Relaxed crystal structures

PdPtSe2 (P42/m), relaxed in r2SCAN+rVV10:
{"group": "P4_2/m", "cell": {"a": 6.744, "c": 6.92}, "sites": [["Pd", "2e", 0, 0, 0.25], ["Pd", "2c", 0, 0.5, 0], ["Pt", "4j", 0.4712, 0.2623, 0], ["Se", "8k", 0.1962, 0.3076, 0.2286]]}

AuScSe2 (R-3m), relaxed in r2SCAN+rVV10:
{"group": "R-3m", "cell": {"a": 3.918, "c": 23.105}, "sites": [["Au", "3a", 0, 0, 0], ["Sc", "3b", 0, 0, 0.5], ["Se", "6c", 0, 0, 0.1038]]}

ZnPtSe2 (P42/mmc), relaxed in r2SCAN+rVV10:
{"group": "P4_2/mmc", "cell": {"a": 3.822, "c": 12.031}, "sites": [["Pt", "2a", 0, 0, 0], ["Zn", "2f", 0.5, 0.5, 0.25], ["Se", "4i", 0, 0.5, 0.1291]]}

BaPtSe2 (Cmcm), relaxed in r2SCAN+rVV10:
{"group": "Cmcm", "cell": {"a": 7.033, "b": 11.046, "c": 5.785}, "sites": [["Ba", "4c", 0, 0.3511, 0.25], ["Pt", "4a", 0, 0, 0], ["Se", "8g", 0.2408, 0.1004, 0.25]]}

TlInSe2 (I4/mcm), relaxed in LAK:
{"group": "I4/mcm", "cell": {"a": 8.428, "c": 7.04}, "sites": [["Tl", "4a", 0, 0, 0.25], ["In", "4b", 0, 0.5, 0.25], ["Se", "8h", 0.1663, 0.6663, 0]]}

BaCdSe2 (Pnma), relaxed in LAK:
{"group": "Pnma", "cell": {"a": 7.84, "b": 4.398, "c": 14.917}, "sites": [["Ba", "4c", 0.6477, 0.75, 0.3581], ["Cd", "4c", 0.161, 0.25, 0.3845], ["Se", "4c", 0.264, 0.75, 0.4718], ["Se", "4c", 0.9179, 0.25, 0.2626]]}

BaHgSe2 (Pnma), relaxed in r2SCAN+rVV10:
{"group": "Pnma", "cell": {"a": 7.714, "b": 4.321, "c": 14.601}, "sites": [["Ba", "4c", 0.6538, 0.75, 0.3535], ["Hg", "4c", 0.1354, 0.25, 0.3984], ["Se", "4c", 0.275, 0.75, 0.4736], ["Se", "4c", 0.9241, 0.25, 0.264]]}

TlInSe2 (C2/c), relaxed in r2SCAN+rVV10:
{"group": "C2/c", "cell": {"a": 11.367, "b": 11.363, "c": 15.569, "beta": 107.17}, "sites": [["Tl", "8f", 0.4241, 0.2412, 0.1162], ["Tl", "8f", 0.1896, 0.0079, 0.6247], ["In", "8f", 0.4128, 0.1545, 0.8466], ["In", "8f", 0.1647, 0.1009, 0.359], ["Se", "4e", 0, 0.9667, 0.25], ["Se", "4e", 0, 0.4879, 0.25], ["Se", "8f", 0.1879, 0.4477, 0.0438], ["Se", "8f", 0.2686, 0.2313, 0.2668], ["Se", "8f", 0.441, 0.2927, 0.5386]]}

BaHgSe2 (Pmc21), relaxed in r2SCAN+rVV10:
{"group": "Pmc2_1", "cell": {"a": 4.375, "b": 14.907, "c": 7.607}, "sites": [["Ba", "2a", 0, 0.1011, 0], ["Ba", "2a", 0, 0.3916, 0.32], ["Hg", "2b", 0.5, 0.1435, 0.5062], ["Hg", "2b", 0.5, 0.3516, 0.8397], ["Se", "2a", 0, 0.2262, 0.6208], ["Se", "2b", 0.5, 0.0164, 0.2755], ["Se", "2b", 0.5, 0.2602, 0.1116], ["Se", "2b", 0.5, 0.47, 0.6112]]}

BaHgSe2 (Cmc21), relaxed in r2SCAN+rVV10:
{"group": "Cmc2_1", "cell": {"a": 4.284, "b": 14.857, "c": 7.644}, "sites": [["Ba", "4a", 0, 0.6048, 0.654], ["Hg", "4a", 0, 0.1435, 0.1376], ["Se", "4a", 0, 0.7257, 0.27], ["Se", "4a", 0, 0.0116, 0.9218]]}

BaHgSe2 (I4/mcm), relaxed in r2SCAN+rVV10:
{"group": "I4/mcm", "cell": {"a": 7.844, "c": 8.216}, "sites": [["Ba", "4a", 0, 0, 0.25], ["Hg", "4d", 0, 0.5, 0], ["Se", "8h", 0.2204, 0.7204, 0]]}
